Relaxed structures from a DFT study of Al in place of Hf paired with a vacancy of O at the 180° domain wall on (010) in polar orthorhombic (Pca21) Hf0.5Zr0.5O2

They can include metastable forms and reference structures, such as a clean host or a free molecule. Learned potentials proposed many of the starting structures, and made any amorphous part.

The defect with the wall at one place (AlHf27O111Zr28, charge +1), relaxed in r2SCAN+rVV10:
167
Lattice="5.0629 5.2509 0 -5.0629 5.2509 0 0.001 0.0001 35.2089" pbc="T T T"
O -1.242 1.384 0.211
O -3.787 6.523 0.212
O 1.275 6.524 0.21
O -1.241 6.635 0.211
Hf 0.045 2.815 1.159
Zr -2.487 5.087 1.164
Zr 2.576 5.087 1.163
Hf 0.045 8.067 1.158
O -3.144 3.281 2.102
O 1.919 3.281 2.101
O -0.605 4.568 2.13
O -0.605 9.819 2.13
O -0.6 1.94 2.878
O -3.146 5.907 2.903
O 1.917 5.907 2.902
O -0.6 7.191 2.878
Hf 0.049 0.18 3.861
Hf 0.049 5.431 3.861
Zr -2.483 7.71 3.852
Zr 2.58 7.71 3.852
O -1.214 3.868 4.816
O -3.761 4.013 4.814
O 1.302 4.013 4.814
O -1.214 9.119 4.816
O 1.303 1.388 5.236
O -1.214 6.491 5.233
O 3.849 6.491 5.233
O 1.303 6.639 5.236
Hf 0.04 2.799 6.189
Zr -2.49 5.081 6.194
Zr 2.573 5.081 6.194
Hf 0.04 8.05 6.189
O 1.901 3.276 7.147
O 1.901 8.527 7.147
O -0.619 4.554 7.173
O -0.619 9.804 7.173
O -0.629 1.932 7.919
O -3.171 5.892 7.948
O 1.892 5.892 7.948
O -0.629 7.183 7.919
Hf 0.013 0.175 8.891
Hf 0.012 5.426 8.891
Zr -2.521 7.694 8.883
Zr 2.542 7.695 8.883
O 1.235 3.876 9.835
O -1.279 3.99 9.839
O 3.783 3.989 9.839
O 1.235 9.127 9.835
O 1.262 1.367 10.283
O -1.254 6.497 10.283
O 3.809 6.497 10.283
O 1.262 6.618 10.282
Hf -0.035 2.795 11.202
Zr -2.565 5.066 11.206
Zr 2.498 5.065 11.202
Hf -0.035 8.046 11.202
O -1.912 3.263 12.174
O 0.614 4.541 12.204
O -1.911 8.515 12.176
O 0.612 9.792 12.206
O 0.581 1.921 12.948
O 0.583 7.168 12.945
O -1.937 5.886 12.971
O 3.129 5.888 12.968
Hf -0.082 0.158 13.903
Hf -0.078 5.405 13.903
Zr -2.612 7.694 13.895
Zr 2.453 7.685 13.891
O 1.183 3.842 14.9
O -1.333 3.991 14.89
O 3.728 4.005 14.891
O 1.181 9.091 14.896
O -3.897 6.458 15.302
O 1.168 6.459 15.294
O -1.349 6.624 15.299
O 3.71 6.626 15.31
Hf -0.083 2.771 16.246
Zr -2.617 5.052 16.223
Hf -0.083 8.02 16.233
Zr 2.446 5.068 16.253
O 3.139 3.276 17.228
O -1.919 3.276 17.259
O 0.602 4.512 17.273
O 0.619 9.749 17.293
O 0.565 1.888 17.974
O -1.949 5.891 17.977
O 3.125 5.901 18.029
O 0.578 7.15 17.952
Hf -0.103 0.129 18.942
Hf -0.155 5.391 18.925
Zr -2.62 7.654 18.91
Zr 2.413 7.688 18.951
O 1.155 3.799 19.928
O 3.698 3.963 19.896
O -1.374 3.99 19.968
O 1.14 9.046 20.036
O -3.917 6.407 20.312
O 1.109 6.41 20.265
O -1.381 6.655 20.345
O 3.658 6.564 20.459
Zr 2.339 4.98 21.13
Hf -0.077 2.705 21.345
Zr -2.648 5.072 21.354
Hf -0.086 8.03 21.361
O -1.825 3.247 22.334
O 3.207 3.448 22.323
O 0.687 4.426 22.338
O 0.677 9.713 22.528
O -1.734 6 22.936
O 0.933 6.995 22.856
O 0.657 1.738 22.968
Hf -0.001 5.436 23.995
Zr -2.595 7.706 23.97
Al -4.901 5.383 24.127
Zr 2.44 7.883 24.062
O 1.251 3.847 24.937
O 3.875 4.163 24.868
O -1.254 1.394 24.995
O -1.273 4.115 24.969
O 1.242 9.154 25.028
O -3.845 6.435 25.321
O 1.241 6.516 25.335
O -1.281 6.725 25.304
Hf -0.025 2.787 26.3
Zr 2.561 5.113 26.264
Hf -0.031 8.094 26.348
Zr -2.541 5.146 26.369
O -1.849 3.275 27.229
O -1.85 8.581 27.247
O 0.681 4.536 27.277
O -4.354 4.545 27.358
O 3.292 5.978 27.931
O 0.724 1.922 27.968
O -1.803 5.957 28.032
O 0.691 7.171 27.994
Hf 0.007 0.2 29.027
Hf 0.02 5.426 29.004
Zr -2.525 7.742 29.017
Zr 2.524 7.737 29.002
O -1.269 4.039 29.943
O 3.791 4.05 29.947
O 1.249 3.868 29.963
O 1.252 9.12 29.976
O -1.263 1.415 30.348
O -3.797 6.512 30.363
O 1.269 6.496 30.354
O -1.251 6.661 30.372
Hf -0.011 2.818 31.352
Zr -2.533 5.099 31.355
Zr 2.524 5.099 31.362
Hf -0.005 8.066 31.352
O -1.868 3.293 32.286
O -4.414 4.581 32.313
O 0.648 4.577 32.311
O -1.869 8.544 32.285
O 0.665 1.947 33.054
O -1.856 5.919 33.084
O 3.211 5.923 33.08
O 0.671 7.193 33.05
Zr -2.517 7.717 34.046
Zr 2.547 7.719 34.048
Hf 0.015 0.193 34.053
Hf 0.012 5.444 34.054
O -1.212 3.895 34.974
O -3.76 4.012 34.979
O 1.303 4.013 34.978
O -1.212 9.146 34.973

The defect with the wall at one place (AlHf27O111Zr28, charge +1), relaxed in r2SCAN+rVV10:
167
Lattice="5.0629 5.2509 0 -5.0629 5.2509 0 0.001 0.0001 35.2089" pbc="T T T"
O -1.203 1.375 0.23
O -3.75 6.504 0.233
O 1.313 6.504 0.233
O -1.202 6.626 0.231
Hf 0.095 2.804 1.147
Zr 2.625 5.074 1.149
Hf 0.095 8.056 1.147
Zr -2.438 5.075 1.152
O -3.091 3.275 2.122
O 1.971 3.275 2.123
O -0.549 4.553 2.151
O -0.552 9.803 2.152
O -0.521 1.931 2.892
O -3.061 5.898 2.92
O 1.996 5.901 2.916
O -0.52 7.186 2.896
Hf 0.141 0.169 3.85
Hf 0.143 5.424 3.845
Zr -2.389 7.709 3.841
Zr 2.673 7.7 3.836
O -1.121 3.858 4.838
O -3.668 4.008 4.841
O 1.397 4.021 4.833
O -1.121 9.109 4.849
O -1.106 1.222 5.24
O -3.651 6.642 5.246
O -1.101 6.479 5.251
O 1.414 6.644 5.256
Hf 0.145 2.794 6.176
Zr -2.377 5.073 6.171
Zr 2.672 5.087 6.194
Hf 0.146 8.037 6.19
O -3.082 3.303 7.205
O 1.986 3.294 7.175
O -0.536 4.534 7.225
O -0.555 9.77 7.229
O -0.529 1.916 7.884
O -3.05 5.922 7.921
O -0.488 7.167 7.936
O 2.003 5.918 7.973
Hf -4.852 5.43 8.842
Hf 0.172 5.394 8.91
Zr -2.357 7.694 8.855
Zr 2.691 7.698 8.892
O -1.082 3.819 9.915
O -3.648 4.014 9.898
O 1.456 3.995 9.863
O -1.084 9.089 9.925
O -1.042 1.198 10.208
O -1.088 6.435 10.273
O -3.618 6.688 10.265
O 1.463 6.577 10.42
Zr 2.84 5.02 11.14
Hf 0.144 2.781 11.247
Zr -2.407 5.096 11.253
Hf 0.154 8.024 11.31
O 1.941 8.452 12.239
O 1.84 3.576 12.334
O -0.7 4.436 12.357
O -0.577 9.742 12.4
O -0.729 1.769 12.823
O -3.244 5.996 12.868
O -0.608 7.048 12.9
Al 0.236 0.307 13.816
Zr -2.454 7.748 13.938
Zr -2.321 2.584 13.962
Hf -0.063 5.359 14.045
O -3.84 4.192 14.826
O 1.321 4.109 14.901
O -1.195 3.846 14.986
O 1.358 6.675 14.954
O -1.274 8.928 15.037
O 1.329 1.48 15.218
O 3.947 6.383 15.154
O -1.206 6.406 15.321
Zr 2.711 5.094 16.239
Hf 0.088 8.031 16.242
Hf 0.11 2.782 16.34
Zr -2.577 5.118 16.289
O -3.148 3.268 17.143
O 1.868 3.312 17.268
O -0.684 4.513 17.288
O -0.593 9.757 17.279
O -0.69 1.854 17.917
O 1.832 5.957 17.87
O -0.658 7.16 17.925
O -3.24 5.954 17.965
Hf 0.053 5.415 18.935
Zr 2.579 7.711 18.944
Hf 0.043 0.159 19.001
Zr -2.466 7.721 18.975
O -1.192 3.835 19.919
O -3.729 4.018 19.891
O 1.329 4.035 19.916
O -1.188 9.1 19.931
O 1.312 1.389 20.328
O -1.197 6.473 20.31
O 3.849 6.488 20.312
O 1.323 6.647 20.293
Hf 0.065 2.804 21.303
Zr -2.458 5.076 21.308
Zr 2.593 5.082 21.316
Hf 0.074 8.04 21.305
O -3.133 3.272 22.237
O 1.929 3.276 22.244
O -0.591 4.56 22.27
O -0.583 9.811 22.262
O -0.608 1.926 23.005
O -3.141 5.9 23.036
O 1.91 5.907 23.034
O -0.606 7.178 23.006
Hf 0.05 0.178 24
Hf 0.046 5.43 24.008
Zr -2.485 7.702 23.998
Zr 2.58 7.704 24
O 1.274 3.883 24.927
O -1.241 3.999 24.932
O 3.822 4 24.928
O 1.275 9.133 24.927
O -1.214 1.259 25.373
O 1.302 1.372 25.371
O -1.213 6.511 25.376
O 1.303 6.623 25.372
Hf 0.016 2.805 26.317
Zr -2.515 5.077 26.324
Zr 2.549 5.076 26.323
Hf 0.016 8.056 26.317
O -1.858 3.272 27.263
O 0.666 4.559 27.291
O -1.857 8.523 27.262
O 0.665 9.811 27.29
O 0.662 1.933 28.039
O 0.661 7.185 28.039
O -1.857 5.899 28.064
O 3.206 5.9 28.064
Hf 0.012 0.175 29.019
Hf 0.012 5.425 29.018
Zr -2.518 7.705 29.012
Zr 2.544 7.704 29.012
O 1.276 3.865 29.976
O -1.241 4.009 29.974
O 3.822 4.009 29.974
O 1.276 9.116 29.976
O -1.242 1.385 30.396
O -3.789 6.489 30.393
O 1.274 6.489 30.393
O -1.242 6.636 30.396
Hf 0.021 2.798 31.345
Hf 0.021 8.049 31.345
Zr -2.511 5.08 31.352
Zr 2.552 5.08 31.352
O -1.84 3.277 32.306
O -4.384 4.555 32.331
O 0.679 4.555 32.331
O -1.84 8.528 32.306
O 0.69 1.935 33.078
O -1.833 5.894 33.107
O 3.23 5.895 33.107
O 0.689 7.186 33.078
Hf 0.048 0.18 34.047
Hf 0.048 5.431 34.047
Zr -2.481 7.698 34.04
Zr 2.581 7.699 34.04
O -1.175 3.883 34.993
O -3.723 3.996 34.996
O 1.341 3.996 34.995
O -1.175 9.134 34.993

The defect with the wall at one place (AlHf27O111Zr28, charge +1), relaxed in r2SCAN+rVV10:
167
Lattice="5.0629 5.2509 0 -5.0629 5.2509 0 0.001 0.0001 35.2089" pbc="T T T"
O -1.271 1.376 0.221
O -3.817 6.512 0.223
O 1.246 6.512 0.223
O -1.271 6.627 0.221
Hf 0.017 2.806 1.156
Zr -2.515 5.078 1.16
Zr 2.548 5.078 1.16
Hf 0.017 8.057 1.156
O 1.89 3.272 2.112
O -0.634 4.556 2.141
O 1.89 8.523 2.112
O -0.634 9.807 2.141
O -0.623 1.932 2.889
O -3.169 5.894 2.914
O 1.894 5.894 2.914
O -0.624 7.183 2.889
Zr -2.507 7.698 3.849
Zr 2.555 7.699 3.849
Hf 0.025 0.17 3.858
Hf 0.025 5.421 3.859
O -1.242 3.858 4.827
O -3.789 4.002 4.826
O 1.273 4.001 4.825
O -1.242 9.109 4.826
O 1.282 1.379 5.247
O -1.235 6.48 5.244
O 3.828 6.48 5.244
O 1.282 6.63 5.246
Hf 0.015 2.788 6.186
Zr -2.516 5.072 6.192
Zr 2.548 5.071 6.189
Hf 0.015 8.038 6.187
O 1.874 3.267 7.16
O -0.646 4.54 7.184
O 1.875 8.519 7.159
O -0.645 9.792 7.182
O -0.652 1.922 7.931
O -0.648 7.175 7.931
O -3.191 5.881 7.961
O 1.873 5.879 7.955
Hf -0.012 0.168 8.889
Hf -0.005 5.413 8.889
Zr -2.542 7.686 8.883
Zr 2.521 7.679 8.878
O -1.299 3.971 9.848
O 3.762 3.985 9.847
O 1.214 9.119 9.846
O 1.218 3.87 9.851
O 1.242 1.357 10.296
O -1.272 6.48 10.291
O 3.789 6.486 10.303
O 1.244 6.609 10.287
Hf -0.056 2.783 11.209
Zr -2.588 5.044 11.184
Zr 2.475 5.059 11.214
Hf -0.056 8.032 11.196
O -1.933 3.256 12.199
O 3.126 3.255 12.168
O 0.592 4.532 12.216
O 0.607 9.77 12.233
O 0.557 7.169 12.94
O 0.545 1.906 12.961
O -1.967 5.873 12.962
O 3.109 5.886 13.011
Hf -0.097 0.135 13.906
Hf -0.148 5.397 13.89
Zr -2.614 7.648 13.874
Zr 2.421 7.684 13.914
O 3.707 3.954 14.85
O 1.164 3.806 14.882
O -1.364 3.981 14.924
O 1.149 9.055 14.991
O 1.121 6.417 15.235
O -3.906 6.412 15.279
O -1.371 6.648 15.314
O 3.67 6.556 15.425
Zr 2.349 4.976 16.087
Hf -0.07 2.705 16.305
Zr -2.637 5.07 16.311
Hf -0.076 8.034 16.319
O -1.824 3.241 17.291
O 3.21 3.441 17.277
O 0.691 4.429 17.296
O 0.679 9.716 17.483
O 0.927 7 17.823
O 0.655 1.741 17.932
O -1.741 5.992 17.903
Zr -2.595 7.705 18.93
Hf 0 5.437 18.956
Zr 2.441 7.884 19.023
Al -4.897 5.38 19.085
O 3.876 4.166 19.825
O 1.253 3.848 19.897
O -1.272 4.115 19.93
O -1.255 1.398 19.96
O 1.243 9.156 19.987
O -3.844 6.435 20.281
O 1.242 6.517 20.296
O -1.28 6.726 20.265
Zr 2.562 5.115 21.223
Hf -0.025 2.788 21.26
Zr -2.54 5.148 21.329
Hf -0.03 8.095 21.308
O -1.847 3.279 22.193
O 0.684 4.536 22.24
O -1.847 8.583 22.208
O -4.352 4.545 22.32
O 0.724 1.922 22.926
O 3.292 5.981 22.89
O -1.803 5.96 22.991
O 0.69 7.171 22.953
Hf 0.002 0.2 23.987
Hf 0.016 5.425 23.964
Zr -2.529 7.745 23.976
Zr 2.52 7.74 23.961
O 1.243 3.864 24.93
O -1.274 4.046 24.911
O 3.786 4.056 24.914
O 1.246 9.116 24.943
O -1.267 1.423 25.305
O -3.801 6.507 25.32
O 1.265 6.49 25.311
O -1.255 6.67 25.328
Hf -0.013 2.815 26.316
Zr -2.535 5.104 26.32
Zr 2.521 5.104 26.326
Hf -0.007 8.063 26.317
O -1.846 3.31 27.27
O -4.39 4.563 27.3
O 0.672 4.56 27.297
O -1.846 8.561 27.271
O 0.679 1.927 27.997
O -1.84 5.94 28.025
O 3.227 5.944 28.02
O 0.685 7.173 27.993
Hf -0.008 0.184 29.016
Hf -0.011 5.434 29.017
Zr -2.542 7.727 29.008
Zr 2.522 7.728 29.01
O 1.236 3.87 29.968
O -1.279 4.034 29.967
O 3.784 4.035 29.965
O 1.237 9.119 29.969
O -1.274 1.404 30.376
O -3.819 6.5 30.374
O 1.243 6.5 30.372
O -1.273 6.654 30.376
Hf -0.023 2.811 31.349
Hf -0.023 8.062 31.349
Zr -2.554 5.092 31.355
Zr 2.509 5.092 31.355
O -1.889 3.284 32.296
O 0.631 4.569 32.322
O -1.89 8.535 32.296
O 0.631 9.82 32.322
O 0.639 1.939 33.066
O -1.882 5.909 33.094
O 3.181 5.909 33.093
O 0.639 7.19 33.065
Zr -2.544 7.709 34.043
Zr 2.519 7.708 34.043
Hf -0.013 0.185 34.051
Hf -0.013 5.436 34.051
O -1.242 3.888 34.984
O -3.79 4.001 34.989
O 1.273 4.001 34.989
O -1.242 9.139 34.984

The defect with the wall at one place (AlHf27O111Zr28, charge +1), relaxed in r2SCAN+rVV10:
167
Lattice="5.0629 5.2509 0 -5.0629 5.2509 0 0.001 0.0001 35.2089" pbc="T T T"
O -1.274 1.372 0.221
O -3.819 6.508 0.222
O 1.243 6.508 0.222
O -1.273 6.623 0.221
Hf 0.014 2.801 1.157
Zr -2.518 5.074 1.16
Zr 2.545 5.074 1.161
Hf 0.014 8.052 1.157
O 1.885 3.269 2.114
O -0.64 4.55 2.143
O 1.885 8.52 2.114
O -0.64 9.8 2.143
O -0.628 1.926 2.887
O -3.174 5.89 2.912
O 1.889 5.89 2.912
O -0.628 7.177 2.887
Zr -2.509 7.694 3.849
Zr 2.554 7.695 3.849
Hf 0.024 0.164 3.859
Hf 0.024 5.415 3.859
O -1.243 3.848 4.833
O -3.79 4.001 4.832
O 1.272 4 4.832
O -1.244 9.099 4.833
O 1.28 1.38 5.243
O -1.237 6.467 5.24
O 3.826 6.467 5.24
O 1.281 6.63 5.244
Hf 0.009 2.777 6.19
Zr -2.521 5.069 6.196
Zr 2.544 5.068 6.194
Hf 0.009 8.028 6.191
O 1.842 3.276 7.182
O -0.679 4.514 7.21
O 1.845 8.526 7.182
O -0.676 9.768 7.208
O -0.671 1.896 7.914
O -3.217 5.89 7.94
O 1.85 5.888 7.942
O -0.67 7.148 7.911
Hf 0.002 0.15 8.894
Hf 0.007 5.396 8.891
Zr -2.53 7.684 8.882
Zr 2.537 7.681 8.881
O -1.263 3.827 9.884
O -3.807 3.987 9.88
O 1.247 3.989 9.883
O -1.265 9.087 9.875
O 1.269 1.364 10.29
O -1.249 6.452 10.278
O 3.817 6.459 10.296
O 1.27 6.619 10.293
Hf -0.001 2.766 11.234
Zr -2.53 5.052 11.219
Zr 2.529 5.059 11.241
Hf -0.005 8.024 11.213
O 1.856 3.248 12.201
O -0.676 4.508 12.238
O 1.836 8.504 12.239
O -0.654 9.778 12.226
O -0.692 7.139 12.939
O -0.668 1.907 13.017
O -3.211 5.845 12.996
O 1.867 5.86 13.02
Hf -0.017 0.146 13.934
Hf -0.059 5.427 13.926
Zr -2.546 7.637 13.898
Zr 2.515 7.696 13.939
O 3.748 3.944 14.842
O 1.199 3.849 14.862
O -1.313 3.981 14.929
O 1.195 9.13 14.971
O 1.24 1.341 15.315
O -1.282 6.51 15.347
O 1.212 6.616 15.291
O 3.777 6.427 15.438
Zr 2.384 4.977 16.076
Hf -0.041 2.73 16.317
Zr -2.591 5.084 16.301
Hf -0.029 8.086 16.32
O 3.185 3.423 17.248
O -1.861 3.201 17.257
O 0.679 4.485 17.272
O 0.659 9.762 17.456
O 0.843 7.065 17.892
O 0.634 1.784 17.968
O -1.79 5.962 17.954
Zr -2.581 7.709 18.941
Hf -0.002 5.451 18.97
Zr 2.445 7.888 19.031
Al -4.893 5.405 19.081
O 3.876 4.155 19.812
O 1.256 3.865 19.89
O -1.268 4.104 19.927
O -1.25 1.386 19.963
O 1.246 9.175 19.976
O -3.835 6.452 20.294
O 1.257 6.529 20.313
O -1.269 6.721 20.285
Zr 2.571 5.115 21.221
Hf -0.018 2.795 21.261
Zr -2.535 5.15 21.328
Hf -0.021 8.103 21.307
O -1.851 3.277 22.189
O 0.682 4.541 22.237
O -1.846 8.583 22.204
O -4.354 4.554 22.315
O 0.717 1.93 22.933
O 3.287 5.979 22.895
O -1.811 5.956 22.998
O 0.684 7.178 22.958
Hf 0.003 0.203 23.988
Hf 0.016 5.428 23.965
Zr -2.528 7.746 23.976
Zr 2.521 7.74 23.962
O 1.245 3.867 24.93
O -1.273 4.045 24.91
O 3.787 4.056 24.913
O 1.247 9.119 24.941
O -1.266 1.422 25.306
O -3.8 6.509 25.322
O 1.267 6.492 25.311
O -1.254 6.67 25.33
Hf -0.011 2.815 26.316
Zr -2.534 5.104 26.319
Zr 2.522 5.104 26.326
Hf -0.006 8.063 26.317
O -1.846 3.309 27.27
O -4.389 4.564 27.299
O 0.672 4.56 27.297
O -1.846 8.56 27.27
O 0.678 1.927 27.997
O -1.841 5.939 28.025
O 3.227 5.943 28.021
O 0.684 7.173 27.993
Hf -0.009 0.182 29.016
Hf -0.012 5.433 29.017
Zr -2.543 7.726 29.008
Zr 2.522 7.727 29.009
O 1.236 3.868 29.968
O -1.28 4.033 29.966
O 3.783 4.033 29.965
O 1.236 9.118 29.968
O -1.275 1.402 30.376
O -3.82 6.498 30.374
O 1.243 6.498 30.372
O -1.274 6.652 30.376
Hf -0.023 2.809 31.35
Hf -0.024 8.06 31.35
Zr -2.556 5.09 31.355
Zr 2.508 5.09 31.354
O -1.891 3.282 32.296
O 0.63 4.566 32.322
O -1.891 8.532 32.295
O 0.63 9.817 32.322
O 0.637 1.936 33.066
O -1.883 5.906 33.093
O 3.179 5.906 33.093
O 0.637 7.186 33.065
Zr -2.546 7.705 34.043
Zr 2.517 7.705 34.043
Hf -0.015 0.181 34.052
Hf -0.015 5.432 34.051
O -1.244 3.884 34.984
O -3.792 3.998 34.989
O 1.271 3.998 34.989
O -1.244 9.135 34.984

The defect with the wall at one place (AlHf27O111Zr28, charge +1), relaxed in r2SCAN+rVV10:
167
Lattice="5.0629 5.2509 0 -5.0629 5.2509 0 0.001 0.0001 35.2089" pbc="T T T"
O -1.214 1.386 0.227
O -3.757 6.518 0.222
O 1.306 6.518 0.222
O -1.214 6.637 0.226
Hf 0.081 2.807 1.154
Zr -2.451 5.078 1.15
Zr 2.612 5.078 1.151
Hf 0.081 8.058 1.154
O -3.103 3.266 2.11
O 1.96 3.266 2.11
O -0.569 4.549 2.14
O -0.569 9.8 2.14
O -0.543 1.918 2.885
O -3.093 5.883 2.908
O 1.969 5.883 2.908
O -0.543 7.169 2.886
Zr -2.423 7.682 3.836
Zr 2.64 7.682 3.836
Hf 0.111 0.15 3.852
Hf 0.111 5.401 3.853
O -1.152 3.827 4.825
O -3.702 3.98 4.824
O 1.361 3.98 4.824
O -1.152 9.078 4.825
O -1.146 1.195 5.233
O -1.145 6.447 5.234
O -3.688 6.608 5.237
O 1.375 6.607 5.237
Hf 0.105 2.749 6.181
Zr -2.423 5.04 6.179
Zr 2.64 5.039 6.176
Hf 0.105 8 6.18
O -3.116 3.241 7.171
O 1.946 3.242 7.174
O -0.579 4.48 7.2
O -0.581 9.73 7.201
O -0.557 1.854 7.901
O -3.103 5.85 7.928
O 1.957 5.852 7.926
O -0.555 7.108 7.904
Hf -4.94 5.347 8.88
Hf 0.126 5.351 8.876
Zr -2.409 7.642 8.863
Zr 2.651 7.633 8.859
O -1.139 3.774 9.87
O -3.69 3.932 9.868
O 1.374 3.946 9.87
O -1.141 9.024 9.877
O -1.122 6.39 10.273
O 3.938 6.393 10.267
O -3.667 6.563 10.271
O 1.397 6.563 10.281
Hf 0.123 2.702 11.203
Zr -2.402 4.982 11.193
Zr 2.656 4.999 11.221
Hf 0.122 7.944 11.221
O 1.968 3.195 12.2
O 1.967 8.444 12.219
O -0.562 9.684 12.238
O -0.579 4.421 12.263
O -0.543 1.819 12.925
O -3.095 5.806 12.949
O 1.981 5.805 13.006
O -0.522 7.054 12.955
Hf -4.896 5.316 13.879
Hf 0.136 5.272 13.936
Zr -2.413 7.558 13.875
Zr 2.674 7.6 13.91
O 1.394 3.842 14.882
O -3.676 3.891 14.892
O -1.136 8.972 14.87
O -1.119 3.699 14.991
O -1.133 6.299 15.283
O 3.979 6.346 15.259
O -3.66 6.548 15.334
O 1.427 6.435 15.423
Zr 2.781 4.878 16.114
Hf 0.09 2.631 16.326
Zr -2.463 4.972 16.306
Hf 0.123 7.889 16.261
O 1.908 8.327 17.232
O -0.513 9.622 17.221
O 1.834 3.45 17.327
O -0.755 4.273 17.454
O -0.737 6.993 17.863
O -0.727 1.578 17.984
O -3.268 5.867 17.988
Al -4.925 5.212 18.733
Zr -2.272 2.65 19.015
Hf -0.116 5.42 19.04
Zr -2.566 7.713 19.018
O 1.426 6.519 19.749
O 3.811 4.254 19.78
O 1.213 3.91 19.875
O 1.218 9.199 19.852
O -1.313 4.162 20.055
O 1.258 1.425 20.338
O -1.2 6.658 20.353
O -1.334 1.584 20.559
Zr 2.558 5.257 21.236
Hf -0.054 8.254 21.249
Hf 0.029 2.886 21.357
Zr -2.628 5.227 21.373
O 3.209 3.429 22.167
O 0.7 4.702 22.223
O -4.435 4.674 22.282
O -1.827 3.49 22.352
O 0.747 7.251 22.81
O 0.705 2.023 23.023
O 3.221 6.007 23.037
O -1.839 6.08 23.009
Hf -0.015 0.286 24.037
Hf 0 5.524 23.954
Zr -2.519 7.842 23.996
Zr 2.54 7.805 23.977
O 1.247 3.964 24.93
O 3.795 4.123 24.946
O 1.244 9.202 24.927
O -1.25 4.142 24.959
O 1.245 6.578 25.299
O -1.247 6.764 25.327
O 1.278 1.347 25.36
O -1.252 1.496 25.367
Hf 0.008 2.898 26.335
Zr -2.521 5.179 26.327
Zr 2.519 5.186 26.334
Hf 0.007 8.137 26.332
O -1.836 3.377 27.289
O 3.224 3.38 27.281
O -4.371 4.63 27.305
O 0.695 4.63 27.314
O 0.689 1.996 28.022
O -1.811 6.004 28.03
O 3.24 5.993 28.041
O 0.707 7.235 28.003
Hf 0.016 0.239 29.025
Hf 0.016 5.492 29.033
Zr -2.516 7.781 29.013
Zr 2.553 7.779 29.017
O 1.269 3.92 29.977
O -1.243 4.081 29.976
O 3.819 4.078 29.975
O 1.269 9.168 29.973
O -1.242 1.446 30.389
O -3.785 6.543 30.384
O 1.276 6.546 30.385
O -1.243 6.7 30.384
Hf 0.017 2.846 31.357
Zr -2.519 5.13 31.356
Zr 2.546 5.13 31.356
Hf 0.016 8.099 31.357
O -1.851 3.316 32.3
O -4.387 4.598 32.328
O 0.676 4.598 32.329
O -1.851 8.567 32.3
O 0.683 1.965 33.072
O -1.832 5.931 33.098
O 3.23 5.93 33.1
O 0.682 7.217 33.072
Zr -2.49 7.724 34.041
Zr 2.573 7.724 34.041
Hf 0.04 0.203 34.056
Hf 0.04 5.454 34.056
O -1.182 3.897 34.981
O -3.733 4.012 34.991
O 1.33 4.012 34.991
O -1.182 9.148 34.981
